Relaxed point defects in GeSn2O6 (P42/mnm)

Each is one defect in a periodic cell, named by the atoms that it adds and removes. Nearby atoms may have rearranged, and its site needn't be the most stable one. Unless it was free, the lattice is the bulk crystal's, which may come from another functional.

O in place of one Sn atom (Ge10O61Sn19, charge -4), loosely relaxed in r2SCAN+rVV10:
90
Lattice="0 4.6323 9.2562 9.2646 4.6323 0 -4.6323 9.2646 0" pbc="T T T"
O -1.436 3.363 0.028
Ge -0.021 4.639 0.017
Ge 4.622 4.594 0.032
Ge 0.043 9.285 0.018
O 3.253 3.274 0.075
O 1.405 10.626 0.083
O 8.784 5.826 1.172
O 0.863 3.766 1.443
O -0.853 5.56 1.449
O -3.771 8.322 1.357
O 5.471 8.359 1.429
O -0.874 10.113 1.447
O 3.795 10.147 1.415
O 5.479 3.729 1.478
O 3.771 5.519 1.457
Sn 2.323 6.943 1.544
Sn -2.35 7.01 1.549
O 0.882 8.369 1.456
Sn 2.204 2.2 1.604
Sn 6.898 6.894 1.596
Sn 2.48 11.743 1.628
O 7.764 5.126 2.03
Sn -0.031 4.617 3.083
Sn 4.63 4.625 3.113
Sn 0 9.276 3.091
Sn 4.643 9.282 3.079
O 3.198 3.208 3.167
O 1.446 6.06 3.174
O -1.365 7.781 3.175
O 3.194 7.813 3.181
O 7.754 7.869 3.173
O 6.147 10.641 3.168
O 1.436 10.682 3.162
O 5.834 6.235 3.272
O -3.177 10.692 3.255
O 3.293 12.319 3.322
O 0.949 3.702 4.643
O -0.944 5.619 4.619
Ge 2.319 6.932 4.638
Ge -2.32 6.963 4.638
O 1 8.292 4.629
O 5.609 8.338 4.642
Ge 2.351 11.543 4.621
Ge -2.341 11.55 4.6
O 3.607 5.557 4.661
Ge 6.932 6.942 4.666
O 3.665 10.128 4.68
O -0.915 10.223 4.659
O 5.702 12.844 4.666
O 0.969 12.932 4.651
O 3.548 14.955 4.717
Sn 4.637 13.882 5.93
O 1.448 6.096 6.104
O 5.962 6.148 6.141
O -1.344 7.762 6.122
O 3.214 7.813 6.089
O 7.733 7.915 6.145
O 6.157 10.629 6.135
O -3.162 10.695 6.077
O 1.454 10.688 6.095
O -1.429 12.441 6.072
O 3.198 12.413 6.091
Sn -0.029 4.658 6.166
Sn 0.028 9.237 6.173
Sn 4.69 9.241 6.196
Sn 0.005 13.883 6.176
Sn 2.376 6.977 7.734
Sn -2.301 11.555 7.702
Sn 2.348 11.576 7.715
Sn 6.967 11.588 7.743
O -3.736 12.99 7.736
O 5.483 12.998 7.736
O 3.787 14.747 7.75
O -0.806 5.54 7.805
O 0.881 8.381 7.837
O -0.833 10.143 7.796
O 3.748 10.093 7.821
O 0.919 13.038 7.813
O -0.819 14.783 7.816
Sn 2.33 16.163 7.754
O 5.466 8.329 7.858
O 1.497 5.921 9.178
O 5.969 10.599 9.243
O -1.301 12.533 9.22
Ge -4.508 13.829 9.241
Ge 4.66 13.887 9.192
O 6.044 15.189 9.227
O 3.284 17.223 9.214
O 1.367 10.612 9.252
O 3.282 12.54 9.255

O in place of one Sn atom (Ge10O61Sn19, charge +1, atomic moments summing to 0.8 μB), loosely relaxed in r2SCAN+rVV10:
90
Lattice="0 4.6323 9.2562 9.2646 4.6323 0 -4.6323 9.2646 0" pbc="T T T"
O 3.274 3.253 0.032
Ge 0.019 4.628 0.016
Ge 4.624 4.609 0.012
O 6.054 5.944 0.048
O -1.297 3.18 0.058
O -0.908 5.497 1.428
O 3.768 5.527 1.434
O -3.778 8.4 1.374
O 0.9 8.419 1.433
O 5.437 8.466 1.446
O -0.871 10.115 1.431
O 3.731 10.182 1.395
O 0.887 3.751 1.456
O 5.518 3.784 1.462
Sn -2.37 7.009 1.536
Sn 2.325 6.968 1.534
Sn 2.313 11.618 1.508
Sn 2.275 2.239 1.575
Sn 6.828 7.061 1.571
O 8.284 5.489 2.022
Sn 4.596 4.644 3.081
Sn 0.007 4.651 3.056
Sn 0.005 9.26 3.075
Sn 4.551 9.369 3.072
O 1.448 6.093 3.168
O 5.963 6.171 3.192
O -1.387 7.775 3.172
O 3.197 7.842 3.172
O 7.751 7.89 3.189
O -3.149 10.661 3.238
O 1.447 10.73 3.161
O 6.091 10.694 3.179
O -1.416 12.443 3.157
O 3.23 12.358 3.198
O 4.068 14.232 3.168
O 3.615 14.819 4.369
O 0.979 3.664 4.583
O -0.952 5.567 4.619
O 3.646 5.6 4.631
Ge -2.252 6.908 4.621
Ge 2.321 6.963 4.626
Ge 6.784 7.109 4.598
O 0.998 8.317 4.616
O 5.514 8.399 4.629
O -0.921 10.209 4.636
Ge -2.293 11.556 4.597
Ge 2.274 11.6 4.64
O 5.688 12.867 4.597
O 0.972 12.97 4.612
O 3.62 10.257 4.656
O 6.088 6.081 6.014
O 7.844 7.77 6.003
O -3.194 10.68 6.036
Sn 0.033 4.612 6.118
O 1.441 6.088 6.076
O -1.385 7.769 6.095
O 3.186 7.831 6.093
O 1.438 10.74 6.1
O 6.083 10.705 6.088
O -1.42 12.411 6.053
O 3.199 12.495 6.051
Sn 4.732 13.815 6.114
Sn 0.036 9.238 6.165
Sn 4.585 9.31 6.195
Sn -0.018 13.9 6.154
Sn 2.316 6.946 7.73
Sn -2.258 11.514 7.691
Sn 7.005 11.526 7.737
Sn 2.323 11.614 7.722
O -3.69 12.948 7.682
O 3.784 14.76 7.709
Sn 2.322 16.204 7.675
O 0.892 8.391 7.823
O 5.506 8.399 7.794
O -0.878 10.057 7.805
O 8.441 10.053 7.807
O 3.769 10.169 7.844
O 5.545 12.988 7.806
O 0.893 13.059 7.78
O -0.882 14.766 7.794
O -1.319 12.519 9.223
O 3.285 12.576 9.241
Ge -4.459 13.709 9.151
Ge 0.005 13.893 9.241
Ge 4.626 13.928 9.204
O 5.984 15.243 9.221
O 1.353 15.273 9.224
O 3.282 17.211 9.219
O 1.288 5.974 9.254
O 1.345 10.637 9.253

O in place of one Sn atom (Ge10O61Sn19, charge -1, atomic moments summing to 0.9 μB), loosely relaxed in r2SCAN+rVV10:
90
Lattice="0 4.6323 9.2562 9.2646 4.6323 0 -4.6323 9.2646 0" pbc="T T T"
O 1.293 1.37 0.012
Ge 0.012 4.636 0.024
Ge 4.616 4.606 0.002
O 1.348 6.017 0.006
O 6.012 5.957 0.025
O -1.305 3.2 0.056
O 3.26 3.261 0.051
O -3.695 8.382 1.343
O 5.508 3.761 1.443
O -0.884 5.505 1.441
O 3.772 5.527 1.439
O 5.472 8.408 1.416
O -0.845 10.144 1.441
O 3.76 10.168 1.412
O 0.896 3.791 1.462
Sn -2.332 6.982 1.545
Sn 2.327 6.964 1.545
O 0.921 8.441 1.457
Sn 2.309 11.586 1.46
Sn 2.25 2.241 1.605
O 8.224 5.259 1.612
Sn 6.885 6.976 1.575
O 3.995 13.877 2.819
O 3.176 12.658 3.039
Sn -0.007 4.644 3.09
Sn 4.619 4.635 3.082
Sn 0.001 9.281 3.09
Sn 4.626 9.311 3.059
O 1.446 6.101 3.179
O 6.01 6.111 3.187
O -1.371 7.784 3.169
O 3.202 7.845 3.177
O 7.787 7.847 3.168
O -3.199 10.727 3.23
O 6.129 10.653 3.155
O 1.524 10.787 3.173
O -1.404 12.464 3.172
O 0.969 3.717 4.641
O -0.958 5.613 4.622
O 3.645 5.602 4.628
Ge 2.322 6.968 4.635
Ge 6.908 6.986 4.629
O 1.013 8.348 4.62
O 5.556 8.325 4.603
O -0.904 10.238 4.635
O 3.679 10.3 4.611
Ge -2.346 11.564 4.591
Ge 6.935 11.599 4.626
O 5.626 12.814 4.624
O 0.997 12.964 4.63
Ge 2.285 11.585 4.698
O 3.56 14.954 4.732
Sn 4.704 13.859 5.992
O 1.435 6.122 6.095
O 5.973 6.143 6.081
O -1.371 7.762 6.114
O 3.19 7.846 6.092
O 7.765 7.895 6.076
O 6.147 10.626 6.119
O -3.154 10.695 6.065
O 1.438 10.706 6.115
O -1.417 12.431 6.056
O 3.181 12.463 6.074
Sn -0.012 4.669 6.161
Sn 0.004 9.244 6.176
Sn 4.647 9.275 6.169
Sn -0.027 13.904 6.165
Sn 2.319 6.964 7.75
Sn -2.286 11.555 7.696
Sn 2.333 11.604 7.731
Sn 6.965 11.562 7.736
O -3.708 13.009 7.729
O 3.781 14.745 7.713
Sn 2.33 16.187 7.672
O 0.895 8.414 7.828
O 5.483 8.367 7.821
O -0.879 10.089 7.819
O 3.761 10.141 7.814
O 0.887 13.046 7.788
O 5.518 13.002 7.765
O -0.908 14.753 7.814
O 8.417 10.101 7.863
O -1.291 12.507 9.234
Ge -4.524 13.775 9.225
Ge 4.646 13.913 9.178
O 1.347 15.243 9.215
O 6.004 15.228 9.224
O 3.3 17.145 9.197
O 3.285 12.569 9.251
Ge -0.001 13.886 9.25

O in place of one Sn atom (Ge10O61Sn19, charge -3, atomic moments summing to 0.9 μB), loosely relaxed in r2SCAN+rVV10:
90
Lattice="0 4.6323 9.2562 9.2646 4.6323 0 -4.6323 9.2646 0" pbc="T T T"
O -1.366 3.3 0.034
Ge 0.003 4.647 0.019
Ge 4.629 4.599 0.034
O 1.365 5.999 -0.001
O 6.012 5.97 0.045
Ge 0.032 9.27 0.014
O 3.272 3.263 0.063
O 1.383 10.627 0.059
O 8.586 5.677 1.302
O 0.88 3.774 1.448
O -0.872 5.536 1.445
O -3.738 8.374 1.362
O 5.474 8.423 1.424
O -0.876 10.107 1.442
O 3.77 10.129 1.41
O 5.497 3.737 1.478
O 3.766 5.513 1.454
Sn -2.354 7.01 1.548
Sn 2.334 6.959 1.546
O 0.894 8.385 1.457
Sn 2.262 2.239 1.614
Sn 6.878 7.007 1.595
Sn 2.433 11.665 1.607
O 7.693 4.875 1.999
Sn -0.005 4.635 3.083
Sn 4.639 4.645 3.109
Sn -0.008 9.267 3.093
Sn 4.629 9.308 3.088
O 3.23 3.215 3.18
O 1.452 6.08 3.175
O 5.88 6.245 3.214
O -1.358 7.765 3.171
O 3.211 7.82 3.184
O 7.794 7.854 3.174
O -3.188 10.73 3.233
O 1.419 10.686 3.176
O 6.135 10.656 3.168
O 3.294 12.298 3.283
O 0.966 3.719 4.642
O -0.956 5.605 4.619
Ge 2.326 6.948 4.643
Ge -2.314 6.964 4.644
O 1.007 8.303 4.631
O 5.616 8.34 4.635
Ge -2.345 11.555 4.592
Ge 2.346 11.566 4.622
O 0.989 12.964 4.643
O 3.628 5.579 4.655
Ge 6.936 6.948 4.669
O 3.658 10.145 4.686
O -0.936 10.207 4.657
O 5.722 12.855 4.673
O 3.511 14.916 4.671
Sn 4.635 13.892 5.917
O 1.441 6.103 6.103
O 5.951 6.162 6.136
O -1.324 7.743 6.131
O 3.216 7.811 6.106
O 7.765 7.892 6.132
O 6.153 10.627 6.14
O -3.182 10.717 6.067
O 1.442 10.711 6.093
O -1.416 12.429 6.065
O 3.21 12.415 6.083
Sn -0.023 4.659 6.164
Sn 0.028 9.244 6.175
Sn 4.683 9.241 6.201
Sn 0 13.888 6.179
Sn 2.347 6.961 7.744
Sn -2.291 11.551 7.697
Sn 2.351 11.584 7.711
Sn 6.965 11.584 7.74
O -3.698 13.015 7.724
O 5.506 13.012 7.746
O 3.772 14.736 7.728
Sn 2.33 16.169 7.74
O 0.904 8.406 7.835
O -0.852 10.118 7.806
O 3.77 10.113 7.834
O 8.443 10.137 7.84
O 0.919 13.046 7.81
O -0.859 14.764 7.824
O 5.5 8.362 7.864
O 1.391 5.986 9.235
O -1.294 12.517 9.225
Ge -4.489 13.795 9.221
Ge 4.648 13.906 9.174
O 6.012 15.225 9.222
O 3.315 17.172 9.218
O 3.297 12.538 9.25

Ge in place of one O atom (Ge11O59Sn20, charge +2), loosely relaxed in r2SCAN+rVV10:
90
Lattice="0 4.6323 9.2562 9.2646 4.6323 0 -4.6323 9.2646 0" pbc="T T T"
O -1.332 3.246 -0.001
Ge 4.693 4.679 0.002
O 6.173 5.916 -0.001
O 3.237 7.973 0
Ge 4.567 9.333 0.003
O 1.376 10.58 0.005
O 3.142 12.511 0.004
O 0.862 3.67 1.427
O -0.812 5.494 1.417
O 3.848 5.579 1.434
O 0.812 8.316 1.426
O 5.455 8.46 1.434
O 5.493 3.761 1.464
Sn 2.333 6.944 1.53
O -0.816 10.153 1.45
O 3.757 10.195 1.464
Sn 2.445 2.398 1.562
Sn -2.295 6.839 1.587
Sn 6.877 7.083 1.594
O -3.554 8.432 1.574
Sn 2.254 11.552 1.587
O 8.172 5.537 1.68
Sn 0.038 4.623 3.088
Sn 4.667 4.688 3.1
Sn 0.004 9.219 3.096
Sn 4.592 9.283 3.116
O -3.154 10.733 3.134
Sn 4.658 13.903 3.122
O 3.238 3.231 3.194
O 1.481 6.049 3.158
O 6.007 6.191 3.211
O -1.397 7.759 3.178
O 3.182 7.825 3.17
O 7.804 7.899 3.2
O 1.436 10.675 3.206
O 6.07 10.685 3.206
O 3.209 12.441 3.169
O 1.004 3.658 4.612
O -0.938 5.61 4.618
O 3.66 5.589 4.647
Ge 2.331 6.94 4.623
Ge -2.302 6.961 4.627
Ge 6.948 6.988 4.64
O 0.984 8.274 4.623
O -0.949 10.209 4.607
O 3.654 10.249 4.641
Ge -2.285 11.562 4.607
Ge 2.325 11.59 4.632
O 0.996 12.944 4.609
O 5.604 12.954 4.633
O 3.657 14.892 4.614
O 5.607 8.346 4.65
O 3.219 7.873 6.049
O -3.185 10.673 6.035
Sn 0.028 4.633 6.119
O 1.472 6.097 6.103
O 7.841 7.811 6.096
O -1.447 7.887 6.053
Sn 0.045 9.257 6.147
O 1.464 10.701 6.093
O 6.025 10.805 6.052
O -1.376 12.373 6.057
O 3.168 12.48 6.09
Sn 0.007 13.854 6.149
Sn 4.59 13.923 6.15
O 1.43 15.323 6.057
Sn 4.66 9.322 6.166
O 8.174 10.166 7.57
Sn 2.443 7.022 7.681
Sn -2.293 11.472 7.653
Sn 2.331 11.578 7.723
Sn 6.882 11.72 7.661
O -3.556 13.057 7.663
Sn 2.252 16.184 7.681
O 0.863 8.302 7.813
O 5.492 8.393 7.798
O -0.816 10.12 7.821
O 3.848 10.217 7.827
O 0.814 12.953 7.824
O 5.451 13.088 7.826
O -0.807 14.789 7.792
O 3.758 14.832 7.799
Ge 0.049 9.224 9.246
O -1.563 12.741 9.246
Ge -3.153 14.045 9.248
O 5.985 15.281 9.25
O 3.314 7.991 9.25
Ge 8.459 9.528 9.252
O 1.413 10.55 9.253
Ge 0.07 13.907 9.252

Ge in place of one O atom (Ge11O59Sn20, charge +4), loosely relaxed in r2SCAN+rVV10:
90
Lattice="0 4.6323 9.2562 9.2646 4.6323 0 -4.6323 9.2646 0" pbc="T T T"
Ge 8.822 4.563 0.002
O 5.923 10.64 0.004
O -3.682 8.536 1.306
O 0.844 3.73 1.431
O -0.847 5.529 1.44
O 3.785 5.489 1.439
O 8.405 5.568 1.44
O 5.467 8.428 1.436
O -0.988 10.071 1.358
O 5.496 3.744 1.454
Sn 2.335 6.91 1.535
Sn 6.928 7.04 1.542
O 0.862 8.368 1.475
O 3.729 10.151 1.455
Sn 2.431 2.537 1.627
Sn -2.375 6.817 1.584
Sn 2.257 11.536 1.599
Sn -0.004 4.647 3.103
Sn 4.701 4.691 3.102
O -1.514 7.835 3.131
Sn -0.044 9.23 3.113
Sn 4.585 9.252 3.098
O -3.152 10.757 3.122
O 3.2 12.477 3.146
Sn 4.646 13.953 3.102
O 1.454 6.048 3.161
O 6.102 6.125 3.161
O 3.177 7.802 3.161
O 7.834 7.857 3.171
O 1.385 10.691 3.198
O 6.025 10.706 3.215
O -1.381 12.513 3.264
O 0.972 3.687 4.643
O 3.666 5.599 4.635
O -0.949 5.65 4.631
Ge 2.314 6.936 4.597
Ge -2.325 6.982 4.635
Ge 6.958 6.991 4.62
O 0.938 8.261 4.622
O 5.624 8.332 4.62
O -0.996 10.231 4.628
O 3.658 10.252 4.619
Ge -2.33 11.587 4.644
Ge 2.317 11.585 4.631
O 0.977 12.931 4.63
O 5.588 12.964 4.613
O 3.658 14.898 4.618
O 6.028 6.068 6.046
O 3.243 7.882 5.985
O 1.498 6.101 6.128
O 7.843 7.849 6.109
O -1.452 7.865 6.077
Sn 4.687 9.325 6.142
O -3.255 10.705 6.05
O 1.443 10.692 6.079
O 6.098 10.754 6.091
O -1.495 12.44 6.131
O 3.174 12.443 6.08
Sn -0.036 13.856 6.141
Sn 0.019 4.686 6.153
Sn 0.005 9.271 6.151
Sn 4.575 13.889 6.155
Sn 2.43 7.166 7.622
Sn -2.374 11.439 7.679
Sn 2.335 11.538 7.703
Sn 6.926 11.672 7.71
Sn 2.254 16.169 7.652
O 0.841 8.353 7.823
O 5.494 8.379 7.792
O -0.85 10.149 7.812
O 3.784 10.121 7.81
O 8.418 10.206 7.818
O 0.868 13.002 7.779
O 5.465 13.063 7.814
O 3.728 14.787 7.799
O -3.677 13.158 7.941
O -0.979 14.7 7.891
O 1.354 10.604 9.25
O 3.22 12.561 9.248
Ge -2.484 14.167 9.242
O 3.318 7.931 9.252
O -1.363 7.957 9.255
Ge 0.001 9.278 9.255
Ge 4.706 9.306 9.252
O 6.069 10.601 9.253
O -1.455 12.61 9.255
Ge 0.235 13.856 9.255
Ge 4.555 13.896 9.254
O 1.337 15.267 9.255
O 3.169 17.065 9.252

Ge in place of one O atom (Ge11O59Sn20, charge +6), loosely relaxed in r2SCAN+rVV10:
90
Lattice="0 4.6323 9.2562 9.2646 4.6323 0 -4.6323 9.2646 0" pbc="T T T"
Ge 8.802 4.588 0
O -1.322 7.725 0.01
Ge -2.305 9.201 0.014
O 5.82 10.756 0.006
O -3.607 8.708 1.239
O -1.185 10.034 1.275
O 0.883 3.714 1.425
O 5.54 3.793 1.441
O 3.69 5.372 1.436
O 8.35 5.548 1.449
O 5.531 8.536 1.424
O 3.646 10.09 1.45
O -0.866 5.41 1.452
Sn 2.321 6.885 1.522
Sn 6.916 7.067 1.541
O 0.879 8.44 1.488
Sn -2.362 6.682 1.613
Sn 2.277 11.565 1.607
Sn 2.506 2.635 1.703
Sn 0.009 4.611 3.122
Sn 4.736 4.711 3.097
O 1.417 6.062 3.147
O 3.22 7.734 3.13
O -1.512 7.817 3.09
Sn -0.055 9.224 3.139
Sn 4.558 9.244 3.092
O -3.173 10.839 3.134
O 3.248 12.467 3.144
Sn 4.639 14.015 3.122
O 6.048 6.202 3.158
O 7.877 7.808 3.177
O 1.326 10.736 3.176
O 5.933 10.774 3.234
O -1.278 12.473 3.345
O 3.633 5.547 4.63
O -0.993 5.646 4.604
Ge 2.324 6.916 4.567
Ge -2.344 7.017 4.629
Ge 6.947 7.017 4.627
O 0.983 8.276 4.605
O 5.676 8.403 4.604
O -1.042 10.182 4.646
O 3.599 10.208 4.608
Ge 2.318 11.579 4.622
O 1.049 12.979 4.623
O 5.62 13.045 4.611
O 3.593 14.878 4.637
O 1.023 3.749 4.68
Ge -2.334 11.591 4.68
O 3.339 7.85 5.907
Sn 0.003 4.762 6.142
O 5.963 6.126 6.065
O 1.504 6.154 6.133
O -1.414 7.824 6.068
O 7.881 7.858 6.11
Sn 0.031 9.233 6.141
Sn 4.711 9.357 6.125
O 1.388 10.725 6.073
O -3.333 10.759 6.055
O 6.035 10.843 6.089
O 3.214 12.378 6.087
Sn -0.026 13.832 6.105
O -1.467 12.397 6.183
Sn 4.538 13.885 6.159
Sn 2.522 7.248 7.55
Sn 2.271 16.209 7.642
Sn -2.349 11.309 7.67
Sn 2.325 11.51 7.694
Sn 6.907 11.703 7.709
O 0.89 8.326 7.831
O 5.528 8.432 7.792
O -0.863 10.026 7.802
O 3.691 10.012 7.802
O 8.342 10.185 7.808
O 0.901 13.07 7.755
O 5.522 13.17 7.822
O 3.643 14.735 7.802
O -3.601 13.358 8.037
O -1.156 14.641 8.005
Ge 4.711 9.316 9.246
O 1.285 10.642 9.242
O 3.246 12.499 9.241
Ge 0.349 13.883 9.245
O 3.36 7.824 9.254
O -1.31 7.888 9.253
Ge 0.022 9.229 9.255
O 5.976 10.689 9.253
Ge 4.518 13.904 9.252
O 1.268 15.377 9.253
O 3.247 17.024 9.252

Ge in place of one O atom (Ge11O59Sn20, charge +3, atomic moments summing to 0.8 μB), loosely relaxed in r2SCAN+rVV10:
90
Lattice="0 4.6323 9.2562 9.2646 4.6323 0 -4.6323 9.2646 0" pbc="T T T"
O -1.363 3.325 0.001
Ge 4.659 4.622 0.002
Ge 4.568 9.316 0.003
O 1.355 10.569 0.007
O 3.161 12.475 0.002
O 0.846 3.67 1.429
O -0.792 5.526 1.425
O 3.895 5.597 1.41
O 0.791 8.315 1.426
O 5.42 8.403 1.432
O -0.873 10.141 1.435
O 5.499 3.743 1.45
Sn 2.341 6.953 1.526
O -3.666 8.375 1.51
O 3.778 10.195 1.465
Sn 2.419 2.405 1.589
O 8.357 5.673 1.636
Sn -2.321 6.825 1.584
Sn 6.933 7.146 1.62
Sn 2.25 11.512 1.591
Sn 0.054 4.648 3.094
Sn 4.688 4.695 3.095
O 1.516 6.038 3.15
Sn -0.016 9.218 3.092
Sn 4.592 9.275 3.121
O -3.127 10.7 3.146
Sn 4.664 13.891 3.119
O 3.227 3.258 3.198
O 6.081 6.157 3.185
O -1.453 7.794 3.161
O 3.173 7.839 3.165
O 7.804 7.948 3.236
O 6.09 10.648 3.21
O 1.442 10.654 3.211
O 3.172 12.476 3.15
O 0.987 3.638 4.614
O -0.899 5.645 4.627
O 3.695 5.62 4.635
Ge 2.34 6.946 4.615
Ge -2.296 6.952 4.622
Ge 6.954 6.988 4.648
O 0.965 8.255 4.616
O -0.921 10.246 4.608
O 3.687 10.283 4.642
Ge -2.283 11.564 4.615
Ge 2.326 11.599 4.631
O 0.972 12.926 4.613
O 5.573 12.908 4.633
O 3.681 14.91 4.612
O 5.586 8.315 4.653
O -1.456 7.939 6.018
O 3.205 7.899 6.05
O -3.175 10.648 6.035
Sn 0.035 4.622 6.126
O 1.505 6.064 6.087
O 7.81 7.842 6.12
Sn 0.061 9.275 6.139
O 1.495 10.691 6.096
O 6.109 10.755 6.082
O -1.429 12.407 6.074
O 3.155 12.494 6.089
Sn -0.014 13.854 6.15
Sn 4.589 13.915 6.147
O 1.437 15.3 6.051
Sn 4.673 9.33 6.17
O -0.892 5.679 7.621
Sn 6.939 11.783 7.636
Sn 2.411 7.023 7.658
Sn -2.311 11.456 7.656
Sn 2.336 11.588 7.722
O -3.661 13.002 7.727
Sn 2.242 16.143 7.677
O 0.848 8.304 7.813
O 5.493 8.374 7.81
O -0.795 10.148 7.813
O 3.894 10.238 7.85
O 0.793 12.952 7.823
O 5.416 13.031 7.826
O -0.855 14.78 7.805
O 3.774 14.829 7.8
Ge 0.056 9.254 9.247
O -1.605 12.737 9.248
Ge -3.179 13.986 9.245
O 6.007 15.219 9.249
O 3.272 7.962 9.25
Ge 8.133 9.572 9.254
O 6.361 10.445 9.253
O 1.44 10.544 9.252
O 3.208 12.628 9.255
Ge 0.047 13.898 9.251

Ge in place of one O atom (Ge11O59Sn20, charge +5, atomic moments summing to 0.7 μB), loosely relaxed in r2SCAN+rVV10:
90
Lattice="0 4.6323 9.2562 9.2646 4.6323 0 -4.6323 9.2646 0" pbc="T T T"
O -1.386 7.872 0.003
Ge -2.389 9.399 0.002
O 5.854 10.713 0.005
O -3.628 8.612 1.274
O -1.082 10.042 1.32
O 0.876 3.753 1.428
O 5.542 3.787 1.446
O 3.717 5.404 1.439
O -0.88 5.465 1.446
O 8.369 5.539 1.437
O 5.519 8.499 1.431
Sn 2.331 6.896 1.53
Sn 6.925 7.053 1.541
O 0.892 8.417 1.487
O 3.665 10.094 1.451
Sn -2.373 6.769 1.595
Sn 2.263 11.543 1.601
Sn 2.46 2.59 1.666
Sn -0.005 4.637 3.111
Sn 4.719 4.698 3.101
O -1.495 7.815 3.115
O 3.219 7.75 3.148
Sn -0.046 9.226 3.13
Sn 4.575 9.25 3.094
O -3.177 10.806 3.122
O 3.236 12.455 3.142
Sn 4.636 13.983 3.111
O 1.417 6.076 3.156
O 6.061 6.177 3.159
O 7.876 7.811 3.173
O 1.34 10.728 3.189
O 5.963 10.762 3.22
O -1.317 12.476 3.302
O -0.992 5.632 4.62
O 3.633 5.556 4.631
Ge 2.321 6.928 4.583
Ge -2.337 7.002 4.632
Ge 6.952 7.002 4.624
O 0.976 8.286 4.621
O 5.67 8.385 4.611
O -1.037 10.194 4.635
O 3.612 10.21 4.614
Ge 2.318 11.58 4.627
O 1.027 12.97 4.63
O 5.621 13.025 4.61
O 3.608 14.87 4.628
O 1.009 3.733 4.656
Ge -2.334 11.591 4.661
O 3.309 7.845 5.951
Sn 0.009 4.72 6.145
O 1.488 6.135 6.135
O 5.977 6.114 6.053
O -1.417 7.828 6.074
O 7.876 7.835 6.113
Sn 0.009 9.262 6.147
Sn 4.7 9.339 6.133
O 1.4 10.725 6.076
O -3.311 10.754 6.054
O 6.048 10.817 6.09
O 3.217 12.389 6.081
Sn -0.034 13.848 6.125
O -1.47 12.411 6.153
Sn 4.56 13.887 6.159
Sn 2.468 7.212 7.587
Sn 2.26 16.18 7.648
Sn -2.369 11.396 7.677
Sn 2.333 11.524 7.698
Sn 6.92 11.686 7.711
O 0.875 8.369 7.827
O 5.538 8.426 7.795
O 3.714 10.038 7.806
O -0.881 10.086 7.809
O 8.371 10.176 7.815
O 0.905 13.051 7.762
O 5.515 13.134 7.817
O 3.663 14.732 7.8
O -1.069 14.664 7.94
O -3.628 13.243 7.985
Ge 4.71 9.31 9.249
O 1.296 10.651 9.246
O 3.263 12.501 9.245
O -1.316 7.906 9.254
O 3.358 7.853 9.254
Ge 8.817 9.187 9.254
Ge 0.002 9.266 9.255
O 5.998 10.67 9.253
Ge 0.29 13.855 9.251
Ge 4.541 13.896 9.253
O 1.279 15.33 9.254
O 3.23 17.012 9.252

Sn in place of one O atom (Ge10O59Sn21, charge +2), loosely relaxed in r2SCAN+rVV10:
90
Lattice="0 4.6323 9.2562 9.2646 4.6323 0 -4.6323 9.2646 0" pbc="T T T"
Sn 0.268 1.391 0.01
O -1.165 3.115 0.006
O 6.009 6.065 0.004
O 3.272 7.944 -0.001
Ge 4.531 9.321 0.008
O 1.267 10.606 0.004
O 5.784 10.943 0.002
O 3.163 12.431 0.002
Ge 4.912 12.834 0.003
O 0.918 3.776 1.448
O -0.879 5.424 1.402
O 0.833 8.364 1.442
O 5.551 8.559 1.404
O -0.926 10.094 1.431
O 5.506 3.813 1.453
O 3.792 5.565 1.455
Sn 2.334 6.981 1.55
O 3.7 10.161 1.47
Sn 2.475 2.424 1.565
O 8.341 5.665 1.644
Sn -2.21 6.89 1.62
Sn 6.86 7.038 1.599
Sn 2.211 11.559 1.579
O 5.479 12.76 1.772
Sn 0.019 4.628 3.099
Sn 4.659 4.689 3.104
Sn 0.005 9.252 3.09
Sn 4.619 9.321 3.105
O -3.149 10.717 3.126
O 3.239 3.232 3.207
O 1.451 6.081 3.157
O 6.033 6.16 3.216
O -1.403 7.817 3.21
O 3.195 7.852 3.172
O 7.769 7.92 3.203
O 6.168 10.627 3.226
O 1.409 10.704 3.205
O 3.114 12.506 3.173
Sn 4.595 13.933 3.159
O 0.973 3.646 4.608
O 3.648 5.611 4.63
O -0.918 5.657 4.611
Ge -2.318 6.981 4.635
Ge 2.318 6.952 4.617
O 0.983 8.292 4.623
O 5.558 8.334 4.635
O -0.929 10.242 4.599
O 3.661 10.296 4.624
Ge -2.31 11.557 4.601
Ge 2.307 11.625 4.634
O 5.554 12.927 4.646
O 0.97 12.966 4.631
Ge 6.927 7.022 4.652
O 3.662 14.943 4.671
O 3.223 7.882 6.034
O -3.088 10.604 6.028
O -1.39 12.415 6.028
Sn -0.01 4.661 6.11
O 1.486 6.095 6.107
O 6.013 6.091 6.059
O -1.486 7.909 6.061
O 7.746 7.884 6.102
Sn 0.02 9.267 6.132
O 1.443 10.729 6.088
O 6.055 10.767 6.066
O 3.183 12.504 6.091
Sn 4.641 9.334 6.154
Sn -0.023 13.894 6.152
Sn 4.626 13.942 6.177
O -3.779 12.751 7.486
O -0.901 5.67 7.621
Sn -2.206 11.518 7.631
Sn 2.465 7.06 7.673
Sn 2.322 11.618 7.703
Sn 6.873 11.668 7.672
Sn 2.202 16.188 7.687
O 0.914 8.41 7.792
O 5.503 8.451 7.803
O -0.88 10.05 7.84
O 3.788 10.21 7.803
O 0.826 13.007 7.803
O -0.938 14.728 7.818
O 3.701 14.794 7.8
O 5.559 13.189 7.872
O 3.353 8.003 9.248
Ge 0.105 9.314 9.249
Ge 4.681 9.357 9.254
O 1.38 10.651 9.254
O -1.422 12.542 9.252
Ge -0.023 13.867 9.252
